Relaxed structures from a DFT study of Y on Si's site in SiC (P63mc)

They can include metastable forms and reference structures, such as a clean host or a free molecule. Learned potentials proposed many of the starting structures, and made any amorphous part.

A periodic cell (C92Si91Y, atomic moments summing to 0.7 μB), relaxed in r2SCAN:
184
Lattice="1.5389 7.9964 10.0772 10.7724 7.9964 0 -9.2335 10.6619 0" pbc="T T T"
Si -0.001 5.335 0.005
Si 6.151 5.338 0.001
Si -3.09 5.361 0.006
Si 3.089 5.359 0.009
Si -4.62 8.006 0.004
Si -1.541 7.997 0.007
Si 1.527 7.998 0.006
Si 4.59 8.005 0.01
Si 7.638 8.027 -0.001
Si -6.109 10.695 0
Si -3.058 10.654 0.009
Si 0.006 10.655 0.008
Si 3.077 10.657 0.007
Si 6.156 10.667 0.004
Si -4.615 13.336 0.002
Si -1.564 13.297 0.008
Si 1.54 13.304 0.003
Si 4.642 13.301 0.009
Si -0.063 15.903 0.018
Si 3.141 15.905 0.018
C 1.538 2.67 1.891
C -0.002 5.335 1.896
C 3.079 5.341 1.898
C -4.621 8.002 1.893
C -1.54 7.998 1.897
C 1.535 7.998 1.896
C 4.609 7.999 1.898
C 7.693 7.999 1.891
C -6.155 10.665 1.894
C -3.075 10.66 1.896
C 0.002 10.661 1.898
C 3.076 10.662 1.897
C 6.157 10.664 1.893
C 9.23 10.667 1.89
C -4.617 13.328 1.891
C -1.544 13.325 1.892
C 1.538 13.327 1.887
C 4.621 13.327 1.894
C 7.69 13.337 1.893
C -3.076 15.996 1.887
C -0.002 15.993 1.894
C 3.078 15.993 1.895
C 1.538 18.661 2.105
Si -1.545 4.444 2.518
Si 1.539 4.442 2.52
Si -3.082 7.111 2.524
Si 0 7.111 2.528
Si 3.072 7.114 2.532
Si 6.154 7.111 2.521
Si -4.618 9.778 2.527
Si -1.539 9.774 2.527
Si 1.539 9.77 2.531
Si 4.618 9.776 2.525
Si 7.696 9.776 2.526
Si -6.16 12.442 2.524
Si -3.081 12.436 2.525
Si -0.002 12.44 2.521
Si 3.079 12.441 2.521
Si 6.158 12.439 2.527
Si -4.616 15.105 2.516
Si -1.545 15.102 2.528
Si 1.538 15.103 2.526
Si 4.62 15.104 2.53
Si 10.771 9.775 2.55
Si 0 17.779 2.562
Si 3.077 17.78 2.561
C 1.539 4.444 4.413
C -0.001 7.109 4.428
C 3.072 7.111 4.43
C -4.614 9.775 4.421
C -1.538 9.774 4.417
C 1.538 9.769 4.432
C 4.616 9.776 4.417
C 7.692 9.771 4.422
C -6.158 12.439 4.422
C -3.077 12.436 4.418
C 0 12.446 4.41
C 3.075 12.446 4.411
C 6.152 12.438 4.421
C 9.22 12.438 4.409
C -4.609 15.099 4.406
C -1.541 15.103 4.418
C 1.537 15.11 4.419
C 4.615 15.103 4.42
C 7.686 15.105 4.414
C -3.08 17.768 4.411
C 1.536 20.46 4.448
C -0.021 17.759 4.451
C 3.098 17.759 4.452
Si -0.013 5.321 5.017
Si -1.55 7.995 5.032
Si 4.622 7.997 5.033
Si -3.076 10.661 5.044
Si -0.002 10.673 5.033
Si 3.079 10.672 5.035
Si 6.154 10.661 5.045
Si 9.227 10.664 5.049
Si -4.615 13.323 5.038
Si -1.541 13.329 5.04
Si 1.537 13.333 5.041
Si 4.615 13.329 5.043
Si 7.688 13.329 5.04
Si -6.145 15.985 5.018
Si -3.078 15.994 5.038
Si 6.151 15.996 5.043
Si 1.538 18.66 5.032
Si 3.077 21.328 5.049
Si 1.535 7.995 5.071
Si -0.006 15.991 5.054
Si 3.08 15.991 5.055
Si -1.546 18.656 5.052
Si 4.622 18.658 5.055
C -3.075 10.661 6.934
C -0.003 10.687 6.906
C 3.078 10.685 6.908
C 6.151 10.663 6.936
C -4.609 13.32 6.926
C -1.54 13.336 6.927
C 1.537 13.334 6.929
C 4.615 13.335 6.929
C 7.688 13.327 6.931
C 10.746 13.301 6.896
C -6.129 15.968 6.896
C -3.077 15.994 6.927
C -0.001 15.991 6.939
C 3.073 15.991 6.939
C 6.146 15.996 6.929
C 9.21 15.985 6.909
C -4.599 18.653 6.91
C -1.54 18.657 6.936
C 1.54 18.657 6.93
C 4.621 18.66 6.941
C -0.012 21.317 6.935
C 3.081 21.322 6.939
C 1.536 7.986 7.018
Si -0.072 8.929 7.546
Si 9.228 14.215 7.547
Si -7.694 16.789 7.477
Si -4.613 16.885 7.548
Si 3.143 8.927 7.553
Si 7.689 11.55 7.564
Si -1.543 11.565 7.565
Si 1.538 11.557 7.556
Si 4.618 11.564 7.567
Si -3.077 14.22 7.559
Si -0.001 14.219 7.566
Si 3.076 14.218 7.567
Si 6.151 14.222 7.561
Si -1.539 16.882 7.564
Si 1.536 16.883 7.565
Si 4.609 16.882 7.566
Si 7.68 16.882 7.563
Si -3.069 19.548 7.569
Si 0.001 19.539 7.562
Si 3.077 19.541 7.564
Si 6.16 19.542 7.565
Si 1.528 22.191 7.553
Si 4.629 22.193 7.555
C 3.082 24.401 9.308
C 3.32 9.04 9.367
C 9.243 14.225 9.448
C -4.627 16.895 9.45
C 10.506 17.054 9.358
C 1.513 22.149 9.45
C -1.568 11.611 9.458
C 1.537 11.557 9.452
C 4.641 11.606 9.461
C -3.087 14.235 9.455
C 0 14.222 9.46
C 3.077 14.222 9.461
C 6.161 14.236 9.456
C -1.542 16.878 9.459
C 1.531 16.881 9.46
C 4.596 16.882 9.46
C 7.638 16.886 9.458
C -3.022 19.549 9.461
C 0.01 19.53 9.457
C 3.08 19.535 9.459
C 6.158 19.535 9.459
C 4.644 22.149 9.451
C -1.537 22.218 9.458
Y 1.519 7.886 9.93
Si -0.041 10.713 10.073
Si 3.113 10.704 10.073

A periodic cell (C48Si47Y, charge +1, net moment 2 μB), relaxed in HSE06:
96
Lattice="0 0 10.0772 9.2335 5.3309 0 0 10.6619 0" pbc="T T T"
Si 4.623 2.672 0.007
Si 1.572 2.752 0.03
Si 3.076 5.334 0.02
Si 6.082 5.336 0.018
Si 1.584 7.927 0.023
Si 4.613 7.996 0.005
Si 7.654 8.064 0.019
Si 3.168 10.648 0.031
Si 6.154 10.661 0.02
Si 9.229 10.657 0.006
Si 7.653 13.26 0.022
C 1.536 2.67 1.902
C 4.615 2.666 1.888
C 3.075 5.33 1.897
C 6.152 5.328 1.898
C 1.542 7.997 1.901
C 4.618 7.994 1.888
C 7.694 8.001 1.899
C 3.079 10.659 1.903
C 6.152 10.663 1.897
C 9.23 10.666 1.888
C 7.69 13.328 1.9
C -0.001 0.001 2.043
Si 3.077 1.778 2.524
Si 4.611 4.439 2.526
Si 1.532 4.452 2.528
Si 3.082 7.107 2.526
Si 6.155 7.106 2.524
Si 4.62 9.765 2.528
Si 7.694 9.779 2.526
Si 6.148 12.438 2.527
Si 9.23 12.44 2.525
Si 7.702 4.45 2.551
Si 9.228 7.097 2.553
Si 1.525 9.779 2.554
C 3.075 1.776 4.415
C 4.607 4.436 4.411
C 1.536 4.456 4.412
C 3.087 7.104 4.412
C 6.157 7.106 4.415
C 4.626 9.766 4.412
C 7.694 9.786 4.411
C 6.144 12.435 4.412
C 9.232 12.443 4.416
C 7.677 4.434 4.451
C 9.232 7.128 4.452
C 1.554 9.765 4.453
Si 1.542 2.685 5.026
Si 4.613 2.664 5.038
Si 3.079 5.332 5.035
Si 6.139 5.325 5.031
Si 9.232 5.332 5.042
Si 1.552 7.986 5.03
Si 4.621 7.993 5.038
Si 7.69 8.014 5.03
Si 3.095 10.656 5.026
Si 6.155 10.662 5.035
Si 9.232 10.669 5.038
Si 7.68 13.318 5.031
C 1.546 2.695 6.906
C 4.616 2.665 6.929
C 3.077 5.331 6.92
C 6.128 5.324 6.909
C 1.56 7.976 6.909
C 4.617 7.996 6.93
C 7.687 8.026 6.908
C 3.106 10.654 6.906
C 6.154 10.662 6.92
C 9.232 10.664 6.929
C 7.674 13.307 6.91
C 0 0.002 7.023
Si 1.613 0.932 7.484
Si 6.154 3.554 7.55
Si 7.616 6.266 7.514
Si 0 8.797 7.505
Si 3.081 8.883 7.55
Si 9.232 8.889 7.55
Si 3.089 3.566 7.552
Si 1.544 6.207 7.555
Si 4.603 6.222 7.557
Si 6.147 8.896 7.557
Si 7.688 11.536 7.555
Si 4.632 11.554 7.552
C 1.899 1.097 9.334
C 0.007 8.504 9.345
C 3.11 3.585 9.45
C 1.549 6.177 9.45
C 7.386 6.406 9.351
C 4.654 11.566 9.45
C 6.166 3.562 9.451
C 4.564 6.228 9.452
C 3.07 8.888 9.451
C 6.124 8.923 9.451
C 9.23 8.876 9.451
C 7.676 11.502 9.451
Y 0.019 10.666 9.845

A periodic cell (C48Si47Y, net moment 1 μB), relaxed in HSE06:
96
Lattice="0 0 10.0772 9.2335 5.3309 0 0 10.6619 0" pbc="T T T"
Si 1.573 2.694 0.002
Si 4.619 2.678 0.004
Si 3.084 5.326 0.016
Si 6.102 5.372 0.001
Si 1.614 7.91 0.025
Si 4.615 8.007 0.002
Si 9.231 10.639 0.003
Si 3.123 10.699 0.002
Si 6.142 10.662 0.015
Si 7.626 13.234 0.026
C 1.537 2.67 1.899
C 4.616 2.672 1.891
C 3.074 5.334 1.898
C 6.153 5.333 1.897
C 1.543 8 1.9
C 4.617 8 1.89
C 7.695 8.003 1.896
C 3.08 10.665 1.899
C 6.154 10.666 1.898
C 9.231 10.663 1.888
C 7.692 13.33 1.901
C 0 0.002 2.109
Si 3.073 1.781 2.525
Si 1.535 4.443 2.524
Si 4.614 4.445 2.524
Si 0 7.104 2.523
Si 3.087 7.106 2.527
Si 6.158 7.112 2.523
Si 4.616 9.774 2.525
Si 7.691 9.775 2.524
Si 6.143 12.438 2.527
Si 7.694 4.455 2.569
Si 9.231 7.106 2.559
Si 1.538 9.786 2.567
C 3.074 1.776 4.421
C 4.609 4.437 4.413
C 1.536 4.451 4.414
C 0 7.111 4.415
C 3.089 7.101 4.412
C 6.157 7.107 4.419
C 4.622 9.767 4.414
C 7.694 9.783 4.413
C 6.143 12.433 4.411
C 7.674 4.43 4.462
C 9.232 7.126 4.462
C 1.557 9.762 4.462
Si 1.54 2.679 5.045
Si 4.611 2.664 5.043
Si 3.078 5.327 5.037
Si 6.139 5.327 5.044
Si 1.557 7.984 5.03
Si 4.623 7.994 5.043
Si 7.693 8.012 5.043
Si 3.093 10.659 5.046
Si 6.154 10.659 5.038
Si 9.232 10.663 5.04
Si 7.677 13.313 5.031
Si 9.232 15.991 5.062
C 1.544 2.685 6.919
C 4.616 2.664 6.934
C -0.001 5.328 6.93
C 3.08 5.326 6.923
C 6.131 5.326 6.917
C 1.565 7.967 6.905
C 4.617 7.994 6.934
C 7.688 8.019 6.914
C 3.099 10.657 6.92
C 6.15 10.657 6.923
C 7.67 13.297 6.907
C 9.23 15.981 7.02
Si 0.002 8.796 7.465
Si 1.602 0.925 7.558
Si 0 3.549 7.56
Si 3.084 3.559 7.567
Si 6.154 3.557 7.552
Si 1.547 6.198 7.554
Si 4.606 6.22 7.568
Si 7.624 6.263 7.553
Si 3.082 8.887 7.555
Si 6.151 8.891 7.569
Si 7.686 11.527 7.554
Si 4.627 11.553 7.568
C 0.007 8.392 9.305
C 1.775 1.034 9.375
C 7.441 6.384 9.366
C 0 3.546 9.456
C 3.107 3.591 9.461
C 6.176 3.573 9.454
C 1.549 6.168 9.451
C 4.562 6.233 9.461
C 3.07 8.899 9.455
C 6.124 8.932 9.461
C 7.682 11.493 9.452
C 4.662 11.573 9.462
Y 9.21 15.872 9.933
Si 7.653 8.036 10.075

A periodic cell (C48Si47Y, charge -1), relaxed in HSE06:
96
Lattice="0 0 10.0772 9.2335 5.3309 0 0 10.6619 0" pbc="T T T"
Si 3.08 5.331 0.008
Si 6.156 10.665 0.009
C 1.54 2.663 1.887
C 4.618 2.669 1.884
C 0.001 5.328 1.884
C 3.078 5.332 1.894
C 6.156 5.336 1.886
C 1.537 7.996 1.885
C 4.614 8 1.882
C 7.696 7.997 1.885
C 3.074 10.662 1.886
C 6.155 10.662 1.894
C 7.694 13.329 1.888
C -0.001 0.001 2.159
Si 1.538 4.441 2.516
Si 4.618 4.444 2.515
Si 3.077 7.109 2.515
Si 6.155 7.112 2.515
Si 4.614 9.774 2.515
Si 7.694 9.774 2.515
Si 3.078 12.437 2.516
Si 6.153 12.44 2.515
Si 9.231 12.438 2.515
Si 7.692 4.444 2.569
Si 9.232 7.108 2.569
Si 1.536 9.772 2.569
C 3.074 1.774 4.413
C 4.608 4.439 4.405
C 1.54 4.452 4.406
C 3.087 7.104 4.405
C 6.159 7.109 4.412
C 4.624 9.769 4.406
C 7.696 9.786 4.406
C 6.145 12.435 4.406
C 9.231 12.443 4.412
C 0 1.807 4.462
C 7.667 4.429 4.461
C 1.561 9.757 4.462
Si 1.542 2.683 5.042
Si 4.611 2.665 5.035
Si 0.003 5.337 5.036
Si 3.078 5.332 5.035
Si 6.138 5.328 5.04
Si 1.553 7.984 5.041
Si 4.622 7.995 5.036
Si 7.693 8.017 5.041
Si 3.092 10.654 5.04
Si 6.156 10.663 5.032
Si 7.68 13.318 5.041
Si 9.232 5.332 5.059
C 1.548 2.692 6.909
C 4.615 2.664 6.924
C 0.001 5.335 6.925
C 3.079 5.33 6.919
C 6.127 5.326 6.908
C 1.557 7.975 6.908
C 4.619 7.997 6.925
C 7.686 8.026 6.908
C 3.105 10.655 6.908
C 6.155 10.664 6.917
C 7.674 13.307 6.908
C 9.231 5.331 6.991
Si 1.601 0.924 7.539
Si 7.631 6.259 7.537
Si 0 8.813 7.538
Si 0.001 3.555 7.551
Si 3.086 3.562 7.566
Si 6.157 3.556 7.551
Si 1.545 6.21 7.565
Si 4.606 6.223 7.566
Si 3.077 8.885 7.552
Si 6.149 8.896 7.564
Si 7.692 11.541 7.565
Si 4.627 11.553 7.565
C 1.822 1.052 9.338
C 7.409 6.389 9.336
C 0.002 8.556 9.337
C 0.001 3.541 9.447
C 6.173 3.565 9.447
C 3.064 8.893 9.447
C 3.121 3.596 9.458
C 1.56 6.16 9.458
C 4.56 6.234 9.458
C 6.115 8.934 9.456
C 7.678 11.495 9.457
C 4.675 11.566 9.457
Y 9.229 5.33 9.992
Si 1.591 2.698 10.059
Si 4.632 2.674 10.07
Si -0.001 5.317 10.07
Si 6.1 5.36 10.058
Si 1.543 7.933 10.058
Si 4.603 8.006 10.068
Si 7.642 8.036 10.058
Si 3.133 10.691 10.059
Si 7.691 13.266 10.06

A periodic cell (C48Si47Y, net moment 1 μB), relaxed in HSE06:
96
Lattice="0 0 10.0772 9.2335 5.3309 0 0 10.6619 0" pbc="T T T"
Si 4.634 2.677 0.001
Si 1.577 2.767 0.02
Si 3.07 5.337 0.012
Si 3.183 10.643 0.02
Si 6.156 10.653 0.012
C 1.531 2.661 1.897
C 4.612 2.664 1.885
C 3.069 5.326 1.894
C 6.147 5.327 1.893
C 1.531 7.992 1.892
C 4.607 7.991 1.886
C 7.687 7.994 1.892
C 3.068 10.656 1.896
C 6.146 10.659 1.894
C 9.224 10.657 1.886
C 7.685 13.324 1.893
C 9.226 5.328 2.11
Si 3.076 1.776 2.52
Si 1.528 4.448 2.523
Si 4.61 4.441 2.519
Si 3.07 7.104 2.52
Si 6.148 7.102 2.52
Si 4.615 9.762 2.523
Si 7.685 9.771 2.52
Si 6.149 12.436 2.52
Si 9.222 12.436 2.52
Si 7.689 4.441 2.558
Si 9.217 7.099 2.568
Si 1.522 9.764 2.568
C 3.07 1.773 4.412
C 4.604 4.436 4.408
C 1.532 4.452 4.408
C 3.08 7.102 4.409
C 6.153 7.105 4.415
C 4.621 9.764 4.409
C 7.69 9.78 4.409
C 6.142 12.434 4.408
C 9.227 12.44 4.415
C 7.671 4.431 4.459
C 9.228 7.129 4.46
C 1.552 9.759 4.46
Si 1.537 2.684 5.028
Si 4.611 2.664 5.033
Si 3.075 5.331 5.032
Si 6.137 5.324 5.04
Si 1.545 7.982 5.041
Si 4.616 7.989 5.037
Si 7.685 8.011 5.041
Si 3.091 10.652 5.027
Si 6.154 10.661 5.031
Si 9.227 10.666 5.038
Si 7.678 13.317 5.039
Si 9.229 5.33 5.059
C 1.546 2.701 6.904
C 4.615 2.665 6.923
C 3.076 5.333 6.918
C 6.128 5.324 6.911
C 1.55 7.975 6.914
C 4.614 7.995 6.928
C 7.681 8.019 6.913
C 3.111 10.651 6.903
C 6.155 10.661 6.917
C 9.229 10.662 6.928
C 7.674 13.309 6.911
C 0.001 0.002 7.015
Si 1.609 0.93 7.463
Si 3.091 3.569 7.549
Si 7.622 6.257 7.548
Si 3.074 8.877 7.549
Si 9.225 8.887 7.549
Si 4.635 11.554 7.548
Si 9.229 14.136 7.548
Si 6.156 3.555 7.555
Si 1.54 6.207 7.563
Si 4.605 6.22 7.564
Si 6.145 8.893 7.563
Si 7.688 11.541 7.564
C 1.957 1.129 9.3
C 3.118 3.585 9.447
C 7.434 6.358 9.363
C 3.053 8.884 9.448
C 9.221 8.864 9.449
C 4.66 11.57 9.446
C 9.222 13.925 9.364
C 6.164 3.56 9.45
C 1.545 6.162 9.456
C 4.559 6.222 9.457
C 6.11 8.922 9.456
C 7.668 11.501 9.457
Y 0.091 0.055 9.935
Si 6.101 5.347 10.072
Si 1.529 7.929 10.073
Si 4.599 7.991 10.075
Si 7.631 8.024 10.073
Si 9.218 10.651 10.076
Si 7.681 13.274 10.073

A periodic cell (C48Si47Y, charge +1, net moment 2 μB), relaxed in DD-RSH-CAM:
96
Lattice="0 0 10.0772 9.2335 5.3309 0 0 10.6619 0" pbc="T T T"
Si 4.623 2.672 0.007
Si 1.572 2.752 0.03
Si 3.076 5.334 0.02
Si 6.081 5.335 0.018
Si 1.585 7.927 0.023
Si 4.613 7.996 0.005
Si 7.654 8.065 0.019
Si 3.168 10.648 0.031
Si 6.154 10.661 0.02
Si 9.229 10.657 0.006
Si 7.652 13.26 0.022
C 1.536 2.669 1.903
C 4.615 2.666 1.888
C 3.075 5.33 1.897
C 6.152 5.329 1.898
C 1.541 7.997 1.901
C 4.618 7.994 1.888
C 7.694 8.001 1.899
C 3.079 10.659 1.903
C 6.152 10.663 1.897
C 9.231 10.666 1.888
C 7.69 13.328 1.9
C -0.001 0.001 2.04
Si 3.077 1.778 2.524
Si 4.611 4.439 2.526
Si 1.532 4.451 2.528
Si 3.082 7.107 2.526
Si 6.154 7.106 2.524
Si 4.62 9.765 2.528
Si 7.694 9.778 2.526
Si 6.148 12.438 2.527
Si 9.23 12.44 2.525
Si 7.703 4.45 2.551
Si 9.228 7.096 2.553
Si 1.525 9.779 2.554
C 3.075 1.776 4.415
C 4.607 4.436 4.411
C 1.536 4.456 4.412
C 3.087 7.104 4.412
C 6.157 7.106 4.416
C 4.626 9.766 4.412
C 7.694 9.786 4.411
C 6.144 12.435 4.412
C 9.232 12.444 4.417
C 7.676 4.433 4.451
C 9.232 7.129 4.452
C 1.555 9.764 4.452
Si 1.542 2.685 5.026
Si 4.613 2.664 5.038
Si 3.079 5.332 5.035
Si 6.139 5.325 5.031
Si 9.232 5.332 5.039
Si 1.552 7.986 5.03
Si 4.621 7.993 5.038
Si 7.69 8.015 5.031
Si 3.096 10.656 5.026
Si 6.155 10.662 5.035
Si 9.232 10.669 5.038
Si 7.68 13.318 5.031
C 1.546 2.695 6.906
C 4.616 2.665 6.929
C 3.077 5.331 6.92
C 6.128 5.324 6.91
C 1.56 7.976 6.909
C 4.617 7.996 6.93
C 7.687 8.026 6.909
C 3.106 10.654 6.906
C 6.154 10.662 6.92
C 9.232 10.663 6.929
C 7.674 13.307 6.91
C 9.232 5.332 7.021
Si 1.612 0.932 7.484
Si 7.617 6.266 7.513
Si 0 8.798 7.504
Si 9.232 8.889 7.55
Si 3.089 3.566 7.553
Si 6.154 3.554 7.55
Si 1.544 6.206 7.555
Si 4.603 6.222 7.557
Si 3.081 8.883 7.55
Si 6.147 8.896 7.558
Si 7.688 11.536 7.556
Si 4.631 11.554 7.553
C 1.899 1.097 9.334
C 0.007 8.502 9.345
C 1.55 6.177 9.45
C 7.384 6.407 9.351
C 3.11 3.585 9.451
C 6.166 3.562 9.451
C 4.563 6.228 9.453
C 3.071 8.887 9.451
C 6.124 8.923 9.452
C 9.23 8.877 9.451
C 7.677 11.502 9.452
C 4.654 11.566 9.45
Y 0.02 10.666 9.843

A periodic cell (C48Si47Y, net moment 1 μB), relaxed in DD-RSH-CAM:
96
Lattice="0 0 10.0772 9.2335 5.3309 0 0 10.6619 0" pbc="T T T"
Si 1.574 2.69 0
Si 4.62 2.675 0.004
Si 3.086 5.322 0.014
Si 6.098 5.368 0.004
Si 1.614 7.908 0.025
Si 4.611 8.008 0.002
Si 7.654 8.046 0.003
Si 9.232 10.641 0.003
Si 3.122 10.698 0.002
Si 6.142 10.66 0.014
Si 7.631 13.234 0.025
C 1.539 2.668 1.898
C 4.618 2.671 1.891
C 0.003 5.329 1.889
C 3.078 5.334 1.897
C 6.151 5.337 1.899
C 1.542 7.999 1.902
C 4.617 8.002 1.89
C 7.694 8.003 1.9
C 3.079 10.664 1.898
C 6.156 10.665 1.897
C 7.693 13.329 1.9
C 9.23 5.331 2.106
Si 3.075 1.779 2.524
Si 1.541 4.44 2.524
Si 4.613 4.442 2.526
Si 0 7.101 2.521
Si 3.087 7.106 2.526
Si 6.155 7.115 2.527
Si 4.615 9.777 2.525
Si 7.693 9.777 2.523
Si 6.144 12.436 2.527
Si 0 1.775 2.558
Si 7.69 4.452 2.569
Si 1.537 9.786 2.566
C 3.076 1.776 4.42
C 1.538 4.448 4.414
C 4.61 4.439 4.415
C 0.001 7.109 4.414
C 3.089 7.103 4.411
C 6.158 7.109 4.422
C 4.621 9.768 4.415
C 7.696 9.782 4.412
C 6.144 12.433 4.412
C 7.674 4.432 4.461
C 9.23 7.125 4.46
C 1.554 9.761 4.461
Si 1.54 2.676 5.044
Si 4.612 2.664 5.042
Si 0.002 5.331 5.039
Si 3.078 5.329 5.036
Si 6.14 5.329 5.044
Si 1.557 7.983 5.03
Si 4.622 7.996 5.044
Si 7.694 8.012 5.045
Si 3.09 10.658 5.045
Si 6.155 10.659 5.035
Si 7.679 13.314 5.028
Si 9.232 5.329 5.064
C 1.545 2.684 6.918
C 4.619 2.666 6.933
C 3.078 5.324 6.922
C 6.13 5.327 6.918
C 1.565 7.966 6.905
C 4.617 7.994 6.935
C 7.687 8.021 6.917
C 3.1 10.657 6.919
C 6.152 10.661 6.921
C 9.232 10.66 6.93
C 7.67 13.298 6.903
C 9.229 15.981 7.025
Si 7.625 6.263 7.548
Si 0.002 8.795 7.468
Si 0.002 3.55 7.559
Si 3.085 3.558 7.567
Si 6.157 3.557 7.553
Si 1.547 6.199 7.556
Si 4.603 6.219 7.567
Si 3.082 8.887 7.554
Si 6.149 8.895 7.568
Si 7.688 11.531 7.556
Si 1.602 11.586 7.556
Si 4.627 11.554 7.567
C 0.013 8.401 9.309
C 1.767 1.026 9.375
C 7.427 6.397 9.364
C 0.001 3.546 9.455
C 3.109 3.586 9.461
C 6.178 3.574 9.455
C 1.554 6.165 9.454
C 4.564 6.234 9.461
C 3.069 8.899 9.454
C 6.124 8.93 9.461
C 7.681 11.492 9.453
C 4.662 11.571 9.461
Y 9.193 15.871 9.928

A periodic cell (C48Si47Y, charge -1), relaxed in DD-RSH-CAM:
96
Lattice="0 0 10.0772 9.2335 5.3309 0 0 10.6619 0" pbc="T T T"
Si 3.08 5.331 0.008
Si 6.156 10.665 0.008
C 1.54 2.662 1.887
C 4.619 2.669 1.883
C 0.001 5.328 1.883
C 3.078 5.332 1.894
C 6.157 5.337 1.886
C 1.536 7.996 1.885
C 4.614 8 1.882
C 7.696 7.997 1.885
C 3.074 10.662 1.886
C 6.155 10.662 1.894
C 7.695 13.329 1.888
C -0.001 0.001 2.159
Si 1.538 4.44 2.516
Si 4.618 4.444 2.515
Si 3.076 7.109 2.515
Si 6.155 7.112 2.516
Si 4.614 9.775 2.515
Si 7.694 9.774 2.515
Si 3.078 12.437 2.516
Si 6.153 12.44 2.515
Si 9.231 12.438 2.515
Si 7.692 4.444 2.57
Si 9.232 7.108 2.57
Si 1.536 9.772 2.569
C 3.073 1.774 4.413
C 4.608 4.439 4.405
C 1.54 4.452 4.406
C 3.087 7.103 4.405
C 6.159 7.109 4.412
C 4.625 9.769 4.406
C 7.696 9.786 4.406
C 6.145 12.435 4.406
C 9.231 12.443 4.412
C 0 1.808 4.462
C 7.666 4.429 4.461
C 1.562 9.757 4.462
Si 1.542 2.684 5.042
Si 4.611 2.665 5.035
Si 0.003 5.337 5.036
Si 3.078 5.332 5.035
Si 6.138 5.327 5.04
Si 1.553 7.984 5.041
Si 4.622 7.995 5.036
Si 7.693 8.017 5.041
Si 3.093 10.653 5.041
Si 6.156 10.663 5.033
Si 7.679 13.318 5.041
Si 9.232 5.332 5.057
C 1.548 2.692 6.909
C 4.615 2.664 6.924
C 0.001 5.335 6.925
C 3.079 5.33 6.919
C 6.127 5.327 6.908
C 1.557 7.975 6.908
C 4.619 7.996 6.925
C 7.686 8.026 6.908
C 3.105 10.655 6.908
C 6.155 10.664 6.918
C 7.674 13.307 6.908
C 9.231 5.331 6.99
Si 1.601 0.924 7.539
Si 7.631 6.259 7.537
Si 0 8.813 7.537
Si 0.001 3.555 7.551
Si 3.086 3.561 7.566
Si 6.156 3.556 7.551
Si 1.545 6.21 7.566
Si 4.606 6.223 7.566
Si 3.077 8.884 7.551
Si 6.149 8.896 7.565
Si 7.692 11.541 7.565
Si 4.627 11.553 7.565
C 1.821 1.051 9.338
C 7.41 6.389 9.336
C 0.002 8.557 9.337
C 0.001 3.54 9.447
C 6.174 3.565 9.447
C 3.064 8.893 9.447
C 3.12 3.596 9.459
C 1.561 6.16 9.459
C 4.56 6.234 9.459
C 6.116 8.935 9.457
C 7.678 11.495 9.457
C 4.675 11.566 9.458
Y 9.229 5.33 9.994
Si 1.591 2.698 10.059
Si 4.632 2.674 10.07
Si -0.001 5.317 10.069
Si 6.101 5.361 10.058
Si 1.543 7.933 10.057
Si 4.603 8.006 10.068
Si 7.642 8.035 10.057
Si 3.133 10.691 10.058
Si 7.692 13.266 10.06

A periodic cell (C48Si47Y, net moment 1 μB), relaxed in DD-RSH-CAM:
96
Lattice="0 0 10.0772 9.2335 5.3309 0 0 10.6619 0" pbc="T T T"
Si 4.634 2.677 0
Si 1.577 2.767 0.02
Si 3.07 5.337 0.012
Si 3.183 10.643 0.02
Si 6.156 10.654 0.012
C 1.531 2.661 1.897
C 4.612 2.664 1.885
C 3.069 5.326 1.894
C 6.148 5.328 1.892
C 1.531 7.992 1.892
C 4.607 7.992 1.886
C 7.687 7.994 1.892
C 3.068 10.657 1.897
C 6.146 10.659 1.894
C 9.224 10.657 1.886
C 7.686 13.324 1.893
C 9.226 5.328 2.108
Si 3.076 1.776 2.52
Si 1.528 4.448 2.523
Si 4.61 4.441 2.519
Si 3.069 7.104 2.52
Si 6.147 7.102 2.52
Si 4.614 9.762 2.523
Si 7.685 9.77 2.52
Si 6.149 12.436 2.519
Si 9.222 12.436 2.52
Si 7.689 4.441 2.558
Si 9.217 7.099 2.568
Si 1.521 9.764 2.568
C 3.07 1.773 4.412
C 4.604 4.436 4.408
C 1.532 4.453 4.409
C 3.08 7.102 4.409
C 6.153 7.104 4.415
C 4.621 9.764 4.409
C 7.69 9.78 4.409
C 6.142 12.433 4.408
C 9.227 12.44 4.415
C 7.67 4.43 4.459
C 9.228 7.13 4.46
C 1.553 9.759 4.46
Si 1.537 2.684 5.028
Si 4.611 2.663 5.033
Si 3.075 5.331 5.032
Si 6.137 5.324 5.04
Si 1.545 7.982 5.041
Si 4.616 7.989 5.037
Si 7.685 8.011 5.041
Si 3.091 10.652 5.027
Si 6.154 10.661 5.031
Si 9.227 10.666 5.038
Si 7.678 13.317 5.04
Si 9.229 5.33 5.057
C 1.546 2.7 6.904
C 4.615 2.665 6.923
C 3.075 5.333 6.918
C 6.128 5.324 6.911
C 1.55 7.975 6.914
C 4.614 7.995 6.928
C 7.681 8.019 6.913
C 3.111 10.651 6.903
C 6.155 10.661 6.917
C 9.229 10.662 6.928
C 7.674 13.309 6.912
C 0 0.001 7.014
Si 1.608 0.929 7.463
Si 3.09 3.569 7.549
Si 7.622 6.257 7.548
Si 3.074 8.877 7.549
Si 9.225 8.886 7.548
Si 4.635 11.554 7.549
Si 9.229 14.136 7.548
Si 6.156 3.555 7.555
Si 1.54 6.207 7.564
Si 4.605 6.22 7.564
Si 6.145 8.893 7.564
Si 7.688 11.541 7.564
C 1.957 1.13 9.3
C 3.118 3.585 9.447
C 7.435 6.357 9.364
C 3.053 8.883 9.448
C 9.221 8.864 9.449
C 4.661 11.57 9.446
C 9.222 13.926 9.364
C 6.164 3.56 9.45
C 1.546 6.162 9.457
C 4.559 6.222 9.457
C 6.11 8.922 9.456
C 7.668 11.501 9.457
Y 0.093 0.056 9.936
Si 6.1 5.347 10.072
Si 1.528 7.929 10.073
Si 4.6 7.991 10.075
Si 7.631 8.024 10.073
Si 9.218 10.651 10.076
Si 7.681 13.274 10.072
